Relaxed structures: Fm-3m K2Se(110) on F-43m GaAs(100)

3 cells of K2Se(110) on 8 of GaAs(100), with [001] along [01-1]; the film is strained by +4.6% and −1.4% in the plane and −1.0% along its normal. The learned potential PET-MAD placed the film on the substrate, for up to three pairs of terminations. DFT then relaxed up to 6 Å on each side of the interface, with the rest of the substrate held and the rest of the film rigid, and the same atoms of each slab alone.

The interface (64 As, 64 Ga, 42 K and 21 Se atoms), relaxed in r2SCAN+rVV10:
191
Lattice="0 7.9899 0 -15.9798 0 0 0 0 53.76" pbc="T T F"
Ga -7.989 -0.001 7.327
Ga 0.001 -0.001 7.327
Ga -11.984 3.994 7.327
Ga -3.994 3.994 7.327
As -11.988 1.708 7.421
As -3.998 1.708 7.421
As -7.996 2.286 7.421
As -0.006 2.286 7.421
As -7.993 5.703 7.421
As -0.003 5.703 7.421
As -11.991 6.281 7.421
As -4.001 6.281 7.421
Ga -13.986 1.995 8.929
Ga -9.992 1.996 8.928
Ga -5.996 1.995 8.929
Ga -2.002 1.996 8.928
Ga -13.987 5.991 8.928
Ga -9.991 5.99 8.929
Ga -5.997 5.991 8.928
Ga -2.001 5.99 8.929
As -13.981 3.991 10.375
As -9.99 3.992 10.376
As -5.991 3.991 10.375
As -2 3.992 10.376
As -13.985 7.987 10.376
As -9.986 7.986 10.375
As -5.995 7.987 10.376
As -1.996 7.986 10.375
Ga -11.985 0 11.784
Ga -7.99 0 11.784
Ga -3.995 0 11.784
Ga 0 0 11.784
Ga -11.985 3.995 11.784
Ga -7.99 3.995 11.784
Ga -3.995 3.995 11.784
Ga 0 3.995 11.784
As -11.985 1.998 13.196
As -7.99 1.998 13.196
As -3.995 1.998 13.196
As 0 1.998 13.196
As -11.985 5.992 13.196
As -7.99 5.992 13.196
As -3.995 5.992 13.196
As 0 5.992 13.196
Ga -13.982 1.998 14.609
Ga -9.987 1.998 14.609
Ga -5.992 1.998 14.609
Ga -1.998 1.998 14.609
Ga -13.982 5.992 14.609
Ga -9.987 5.992 14.609
Ga -5.992 5.992 14.609
Ga -1.998 5.992 14.609
As -13.982 0 16.021
As -9.987 0 16.021
As -5.992 0 16.021
As -1.998 0 16.021
As -13.982 3.995 16.021
As -9.987 3.995 16.021
As -5.992 3.995 16.021
As -1.998 3.995 16.021
Ga -11.985 0 17.434
Ga -7.99 0 17.434
Ga -3.995 0 17.434
Ga 0 0 17.434
Ga -11.985 3.995 17.434
Ga -7.99 3.995 17.434
Ga -3.995 3.995 17.434
Ga 0 3.995 17.434
As -11.985 1.998 18.846
As -7.99 1.998 18.846
As -3.995 1.998 18.846
As 0 1.998 18.846
As -11.985 5.992 18.846
As -7.99 5.992 18.846
As -3.995 5.992 18.846
As 0 5.992 18.846
Ga -13.982 1.998 20.258
Ga -9.987 1.998 20.258
Ga -5.992 1.998 20.258
Ga -1.998 1.998 20.258
Ga -13.982 5.992 20.258
Ga -9.987 5.992 20.258
Ga -5.992 5.992 20.258
Ga -1.998 5.992 20.258
As -13.982 0 21.671
As -9.987 0 21.671
As -5.992 0 21.671
As -1.998 0 21.671
As -13.982 3.995 21.671
As -9.987 3.995 21.671
As -5.992 3.995 21.671
As -1.998 3.995 21.671
Ga -3.995 0.001 23.038
Ga -15.972 0.001 23.076
Ga -11.985 0.002 23.148
Ga -7.998 0.001 23.076
Ga -15.975 3.996 23.071
Ga -11.985 3.996 23.126
Ga -7.995 3.996 23.071
Ga -3.995 3.996 23.086
As -15.952 2.002 24.471
As -8.021 2.002 24.47
As -3.998 1.959 24.466
As -15.951 5.991 24.471
As -8.022 5.991 24.471
As -3.998 6.034 24.466
As -11.986 2.017 24.597
As -11.986 5.977 24.597
Ga -6.039 2.042 25.866
Ga -1.955 2.042 25.865
Ga -6.039 5.952 25.866
Ga -1.955 5.953 25.865
Ga -14.045 2.107 26.007
Ga -9.929 2.106 26.006
Ga -14.043 5.889 26.008
Ga -9.93 5.89 26.008
Ga -3.995 0.001 27.002
As -5.657 3.997 27.273
As -2.344 3.998 27.269
As -6.251 0.002 27.418
As -1.74 0.003 27.418
As -14.278 0.004 27.461
Ga -11.986 0.008 27.484
As -9.695 0.004 27.462
As -13.896 3.997 27.595
As -10.086 3.998 27.592
Ga -7.758 4 28.326
Ga -0.246 3.998 28.328
K -4.009 2.116 29.879
K -4.026 5.891 29.888
K -14.278 1.97 30.457
K -9.721 1.976 30.456
K -14.284 6.035 30.457
K -9.718 6.033 30.455
Se -7.125 4.005 30.624
Se -0.888 4 30.623
Se -12.001 4.005 31.122
Se -4.018 0.006 32.819
K -6.711 1.943 33.097
K -1.323 1.943 33.097
K -6.714 6.063 33.1
K -1.322 6.062 33.093
Se -14.687 0.009 33.152
Se -9.328 0.01 33.151
K -12.007 1.926 33.396
K -12.008 6.085 33.397
K -14.674 2.006 35.808
K -9.347 2.006 35.808
K -4.02 2.006 35.808
Se -12.01 4.004 35.808
Se -6.684 4.004 35.808
Se -1.357 4.004 35.808
K -14.674 6.001 35.808
K -9.347 6.001 35.808
K -4.02 6.001 35.808
Se -14.674 0.009 38.48
Se -9.347 0.009 38.48
Se -4.02 0.009 38.48
K -12.01 2.006 38.48
K -6.684 2.006 38.48
K -1.357 2.006 38.48
K -12.01 6.001 38.48
K -6.684 6.001 38.48
K -1.357 6.001 38.48
K -14.674 2.006 41.153
K -9.347 2.006 41.153
K -4.02 2.006 41.153
Se -12.01 4.004 41.153
Se -6.684 4.004 41.153
Se -1.357 4.004 41.153
K -14.674 6.001 41.153
K -9.347 6.001 41.153
K -4.02 6.001 41.153
K -12.014 1.992 43.764
K -6.688 1.992 43.764
K -1.361 1.992 43.764
K -12.015 6.016 43.769
K -6.689 6.016 43.769
K -1.362 6.016 43.769
Se -14.681 0.008 43.91
Se -9.355 0.008 43.91
Se -4.028 0.008 43.91
Se -12.016 4.001 46.28
Se -6.689 4.001 46.28
Se -1.363 4.001 46.28
K -14.677 2.179 46.462
K -9.35 2.179 46.462
K -4.024 2.179 46.462
K -14.677 5.827 46.458
K -9.351 5.827 46.458
K -4.024 5.827 46.458

The strained slab of Fm-3m K2Se(110) alone (42 K and 21 Se atoms), relaxed in r2SCAN+rVV10:
63
Lattice="0 7.9899 0 -15.9798 0 0 0 0 30.24" pbc="T T F"
K -14.696 2.183 7.144
K -9.369 2.184 7.146
K -4.045 2.182 7.143
K -14.699 5.826 7.148
K -9.37 5.827 7.14
K -4.043 5.828 7.145
Se -12.034 4.004 7.324
Se -6.706 4.005 7.323
Se -1.383 4 7.322
Se -14.698 0.008 9.703
Se -9.372 0.01 9.699
Se -4.046 0.01 9.701
K -12.032 1.986 9.835
K -6.704 1.988 9.834
K -1.378 1.986 9.835
K -12.031 6.023 9.834
K -6.705 6.023 9.834
K -1.379 6.024 9.834
K -14.688 2.005 12.446
K -9.361 2.005 12.446
K -4.035 2.005 12.446
Se -12.025 4.003 12.446
Se -6.698 4.003 12.446
Se -1.372 4.003 12.446
K -14.688 6 12.446
K -9.361 6 12.446
K -4.035 6 12.446
Se -14.688 0.008 15.119
Se -9.361 0.008 15.119
Se -4.035 0.008 15.119
K -12.025 2.005 15.119
K -6.698 2.005 15.119
K -1.372 2.005 15.119
K -12.025 6 15.119
K -6.698 6 15.119
K -1.372 6 15.119
K -14.688 2.005 17.791
K -9.361 2.005 17.791
K -4.035 2.005 17.791
Se -12.025 4.003 17.791
Se -6.698 4.003 17.791
Se -1.372 4.003 17.791
K -14.688 6 17.791
K -9.361 6 17.791
K -4.035 6 17.791
K -12.029 1.99 20.402
K -6.702 1.99 20.402
K -1.376 1.99 20.402
K -12.03 6.015 20.407
K -6.704 6.015 20.407
K -1.377 6.015 20.407
Se -14.696 0.007 20.548
Se -9.369 0.007 20.548
Se -4.043 0.007 20.548
Se -12.031 4 22.918
Se -6.704 4 22.918
Se -1.377 4 22.918
K -14.691 2.178 23.1
K -9.365 2.178 23.1
K -4.038 2.178 23.1
K -14.692 5.825 23.096
K -9.365 5.825 23.096
K -4.039 5.825 23.096

The interface (64 As, 64 Ga, 42 K and 21 Se atoms), relaxed in r2SCAN+rVV10:
191
Lattice="0 7.9899 0 -15.9798 0 0 0 0 56" pbc="T T F"
As -11.982 1.977 7.576
As -3.992 1.977 7.576
As -15.977 5.972 7.576
As -7.987 5.972 7.576
Ga -13.483 1.994 9.362
Ga -10.49 1.994 9.368
Ga -5.493 1.994 9.362
Ga -2.501 1.994 9.368
Ga -14.485 5.989 9.368
Ga -9.488 5.989 9.362
Ga -6.496 5.989 9.368
Ga -1.498 5.989 9.362
As -13.981 3.991 10.69
As -9.988 3.994 10.688
As -5.991 3.991 10.69
As -1.998 3.994 10.688
As -13.983 7.989 10.688
As -9.986 7.986 10.69
As -5.993 7.989 10.688
As -1.997 7.986 10.69
Ga -7.99 0.022 12.121
Ga 0 0.022 12.121
Ga -11.985 4.017 12.121
Ga -7.991 3.974 12.12
Ga -3.995 4.017 12.121
Ga -0.001 3.974 12.12
Ga -11.986 7.969 12.12
Ga -3.996 7.969 12.12
As -11.985 1.998 13.536
As -7.99 1.998 13.536
As -3.995 1.998 13.536
As 0 1.998 13.536
As -11.985 5.992 13.536
As -7.99 5.992 13.536
As -3.995 5.992 13.536
As 0 5.992 13.536
Ga -13.982 1.998 14.949
Ga -9.987 1.998 14.949
Ga -5.992 1.998 14.949
Ga -1.998 1.998 14.949
Ga -13.982 5.992 14.949
Ga -9.987 5.992 14.949
Ga -5.992 5.992 14.949
Ga -1.998 5.992 14.949
As -13.982 0 16.361
As -9.987 0 16.361
As -5.992 0 16.361
As -1.998 0 16.361
As -13.982 3.995 16.361
As -9.987 3.995 16.361
As -5.992 3.995 16.361
As -1.998 3.995 16.361
Ga -11.985 0 17.773
Ga -7.99 0 17.773
Ga -3.995 0 17.773
Ga 0 0 17.773
Ga -11.985 3.995 17.773
Ga -7.99 3.995 17.773
Ga -3.995 3.995 17.773
Ga 0 3.995 17.773
As -11.985 1.998 19.186
As -7.99 1.998 19.186
As -3.995 1.998 19.186
As 0 1.998 19.186
As -11.985 5.992 19.186
As -7.99 5.992 19.186
As -3.995 5.992 19.186
As 0 5.992 19.186
Ga -13.982 1.998 20.598
Ga -9.987 1.998 20.598
Ga -5.992 1.998 20.598
Ga -1.998 1.998 20.598
Ga -13.982 5.992 20.598
Ga -9.987 5.992 20.598
Ga -5.992 5.992 20.598
Ga -1.998 5.992 20.598
As -13.982 0 22.011
As -9.987 0 22.011
As -5.992 0 22.011
As -1.998 0 22.011
As -13.982 3.995 22.011
As -9.987 3.995 22.011
As -5.992 3.995 22.011
As -1.998 3.995 22.011
Ga -11.985 0 23.423
Ga -7.99 0 23.423
Ga -3.995 0 23.423
Ga 0 0 23.423
Ga -11.985 3.995 23.423
Ga -7.99 3.995 23.423
Ga -3.995 3.995 23.423
Ga 0 3.995 23.423
As -11.997 1.998 24.828
As -8.05 1.998 24.811
As -3.985 1.998 24.805
As -15.945 5.992 24.845
As -3.986 5.992 24.82
As -15.977 1.998 24.859
As -11.965 5.992 24.875
As -8.014 5.992 24.854
Ga -6.024 1.998 26.128
Ga -5.991 5.99 26.225
Ga -1.981 5.991 26.227
Ga -13.968 1.998 26.279
Ga -10.027 1.999 26.279
Ga -2.011 1.998 26.255
Ga -13.963 5.991 26.312
Ga -9.982 5.991 26.355
As -6.048 0.057 27.571
As -6.053 3.936 27.575
As -14.022 0.027 27.75
As -1.941 4.003 27.685
As -1.943 7.98 27.682
As -9.904 0.051 27.77
As -9.9 3.943 27.773
As -14.023 3.967 27.751
Ga -4.044 4.438 28.764
Ga -4.043 7.547 28.768
Ga -11.956 4.412 28.984
Ga -11.957 7.574 28.988
Ga -7.839 4.168 29.268
Ga -0.043 4.188 29.286
Ga -7.839 7.838 29.252
Ga -0.044 7.806 29.278
As -4.75 5.992 30.375
As -15.625 1.996 30.511
As -7.978 1.997 30.598
As -11.912 5.992 30.75
Se -6.18 1.992 32.211
K -9.522 4.157 32.347
K -9.516 7.821 32.347
K -3.494 0.02 32.438
K -3.493 3.964 32.431
K -14.103 4.084 32.422
K -14.105 7.895 32.425
Se -0.917 1.992 32.591
Se -11.77 1.992 32.797
K -6.429 4.024 35.001
K -6.428 7.943 35.001
Se -9.022 5.985 35.127
Se -3.668 5.984 35.086
K -11.703 4.016 35.247
K -0.948 4.046 35.195
Se -14.363 5.985 35.176
K -0.948 7.921 35.194
K -11.703 7.953 35.244
Se -11.685 1.989 37.79
Se -6.358 1.989 37.79
Se -1.032 1.989 37.79
K -14.348 3.986 37.79
K -9.021 3.986 37.79
K -3.695 3.986 37.79
K -14.348 7.981 37.79
K -9.021 7.981 37.79
K -3.695 7.981 37.79
K -11.685 3.986 40.463
K -6.358 3.986 40.463
K -1.032 3.986 40.463
Se -14.348 5.984 40.463
Se -9.021 5.984 40.463
Se -3.695 5.984 40.463
K -11.685 7.981 40.463
K -6.358 7.981 40.463
K -1.032 7.981 40.463
Se -11.685 1.989 43.136
Se -6.358 1.989 43.136
Se -1.032 1.989 43.136
K -14.348 3.986 43.136
K -9.021 3.986 43.136
K -3.695 3.986 43.136
K -14.348 7.981 43.136
K -9.021 7.981 43.136
K -3.695 7.981 43.136
K -11.689 7.967 45.747
K -6.362 7.967 45.747
K -1.036 7.967 45.747
K -11.69 4.001 45.752
K -6.363 4.001 45.752
K -1.037 4.001 45.752
Se -14.356 5.983 45.892
Se -9.029 5.983 45.892
Se -3.703 5.983 45.892
Se -11.69 1.986 48.262
Se -6.364 1.986 48.262
Se -1.037 1.986 48.262
K -14.351 0.164 48.444
K -9.025 0.164 48.444
K -3.698 0.164 48.444
K -14.352 3.812 48.44
K -9.025 3.812 48.44
K -3.699 3.812 48.44
